Relaxed point defects in SnGe2Si (I-42d)

Each is one defect in a periodic cell, named by the atoms that it adds and removes. Nearby atoms may have rearranged, and its site needn't be the most stable one. Unless it was free, the lattice is the bulk crystal's, which may come from another functional.

One interstitial As atom (AsGe24Si12Sn12, charge -3), loosely relaxed in r2SCAN:
49
Lattice="2.9184 -8.7551 -5.7875 2.9184 8.7551 -5.7875 8.7551 -2.9184 5.7875" pbc="T T T"
Sn 5.847 -2.944 -8.651
Ge 4.39 -4.711 -7.282
Ge 7.412 -1.275 -7.266
Ge 4.414 1.211 -7.24
Sn 2.99 -2.985 -5.856
Si 6.015 -5.827 -5.78
Sn 8.842 -3.042 -5.784
Si 5.852 -0.093 -5.815
Si 11.696 -0.074 -5.794
Sn 2.945 2.876 -5.789
Sn 8.723 2.79 -5.71
Ge 6.33 -3.551 -5.055
As 8.447 -5.651 -4.694
Ge 4.673 -7.23 -4.355
Ge 13.004 -4.4 -4.381
Ge 4.594 -1.546 -4.305
Ge 10.434 -1.523 -4.323
Ge 7.049 1.367 -4.294
Ge 4.582 4.379 -4.343
Sn 2.908 0.019 -3.029
Si 5.883 -8.739 -2.95
Sn 2.957 -5.856 -2.891
Si 11.71 -2.984 -2.908
Sn 8.773 -0.054 -2.893
Si 5.847 2.893 -2.911
Si 5.958 -3.096 -2.771
Sn 7.95 -5.125 -2.266
Ge 10.236 -10.054 -1.477
Ge 1.505 -1.634 -1.492
Ge 4.368 1.594 -1.518
Ge 10.292 1.618 -1.499
Ge 7.393 4.15 -1.527
Ge 7.331 -7.555 -1.422
Ge 4.382 -4.237 -1.353
Ge 10.292 -4.249 -1.431
Ge 7.345 -1.708 -1.424
Sn 5.914 -0.005 -0.072
Si 8.834 2.857 -0.066
Si 2.91 -2.912 -0.015
Si 8.862 -2.941 -0.02
Sn 0.081 0.027 -0.014
Ge 10.079 -7.33 1.41
Ge 7.545 -4.416 1.386
Ge 4.229 -1.439 1.392
Ge 7.465 1.528 1.438
Ge 9.959 -1.416 1.476
Si 8.818 -5.859 2.844
Sn 5.892 -2.943 2.806
Si 8.682 0.039 2.828

One interstitial As atom (AsGe24Si12Sn12, charge -1), loosely relaxed in r2SCAN:
49
Lattice="2.9184 -8.7551 -5.7875 2.9184 8.7551 -5.7875 8.7551 -2.9184 5.7875" pbc="T T T"
Si 8.743 -0.019 -8.662
Sn 5.926 -2.922 -8.646
Ge 4.446 -4.577 -7.236
Ge 4.353 1.376 -7.194
Ge 7.334 -1.277 -7.15
Sn 8.855 -3.075 -5.921
Sn 2.995 -2.891 -5.849
Si 5.789 0.016 -5.846
Si 11.668 -0.025 -5.807
Sn 8.722 2.935 -5.763
Si 5.847 5.776 -5.768
Si 5.849 -5.846 -5.741
Sn 14.547 -2.977 -5.728
Sn 3.082 2.763 -5.399
Ge 10.398 -1.524 -4.412
Ge 7.04 1.421 -4.39
Ge 4.558 -7.324 -4.319
Ge 7.134 -4.344 -4.337
Ge 4.566 -1.421 -4.331
Ge 12.931 -4.265 -4.067
Ge 4.779 4.348 -4.14
Sn 8.746 -0.047 -3.06
Sn 2.935 -5.8 -2.9
Si 5.871 -2.874 -2.913
Sn 8.683 -5.796 -2.79
Si 11.629 -2.767 -2.804
Sn 2.898 -0.106 -2.753
Si 5.968 2.828 -2.787
Ge 9.689 2.243 -2.346
Ge 4.409 -4.15 -1.465
Ge 7.309 -1.546 -1.482
Ge 7.645 3.908 -1.455
Ge 10.209 -10.072 -1.401
Ge 7.248 -7.493 -1.397
Ge 10.227 -4.136 -1.426
Ge 1.344 -1.801 -1.381
Ge 4.383 1.634 -1.388
As 10.851 2.123 -0.229
Si 8.787 -2.788 -0.084
Sn 5.844 0.003 0.069
Si 8.767 2.904 0.457
Ge 10.12 -7.32 1.319
Ge 7.555 -4.263 1.285
Ge 4.177 -1.491 1.482
Ge 10.001 -1.544 1.591
Ge 7.397 1.415 1.67
Si 8.846 -5.786 2.579
Sn 5.89 -2.959 2.879
Si 8.758 -0.041 2.991

One interstitial As atom (AsGe24Si12Sn12, charge -2, atomic moments summing to 0.5 μB), loosely relaxed in r2SCAN:
49
Lattice="2.9184 -8.7551 -5.7875 2.9184 8.7551 -5.7875 8.7551 -2.9184 5.7875" pbc="T T T"
Sn 5.851 -2.954 -8.67
Sn 5.864 2.896 -8.66
Ge 4.362 -4.657 -7.274
Ge 7.397 -1.307 -7.259
Ge 4.426 1.186 -7.232
Si 5.943 -5.836 -5.809
Sn 2.972 -2.953 -5.827
Sn 8.907 -3.047 -5.823
Si 5.862 -0.108 -5.791
Si 11.701 -0.068 -5.785
Sn 2.96 2.861 -5.79
Sn 8.723 2.799 -5.7
Ge 6.352 -3.555 -5.078
As 8.411 -5.666 -4.747
Ge 13.01 -4.394 -4.385
Ge 4.655 -7.242 -4.33
Ge 4.592 -1.523 -4.271
Ge 10.443 -1.519 -4.314
Ge 7.059 1.365 -4.29
Ge 4.588 4.37 -4.349
Sn 2.88 0.031 -3.007
Si 5.887 -8.753 -2.923
Si 11.713 -2.991 -2.906
Sn 8.772 -0.064 -2.891
Si 5.856 2.894 -2.912
Si 5.942 -3.111 -2.773
Sn 7.933 -5.151 -2.279
Ge 7.446 4.129 -1.56
Ge 10.239 -10.044 -1.469
Ge 1.497 -1.639 -1.48
Ge 4.362 1.609 -1.518
Ge 10.316 1.591 -1.515
Ge 7.321 -7.561 -1.401
Ge 10.269 -4.24 -1.44
Ge 7.339 -1.714 -1.425
Ge 4.375 -4.244 -1.348
Sn 5.897 -0.005 -0.071
Si 8.884 2.859 -0.093
Si 2.913 -2.912 -0.011
Si 8.854 -2.928 -0.015
Sn 0.081 0.029 -0.012
Ge 10.081 -7.33 1.419
Ge 7.552 -4.417 1.387
Ge 4.228 -1.444 1.404
Ge 7.49 1.561 1.387
Ge 9.947 -1.386 1.47
Si 8.822 -5.86 2.845
Sn 5.914 -2.927 2.8
Si 8.67 0.068 2.842
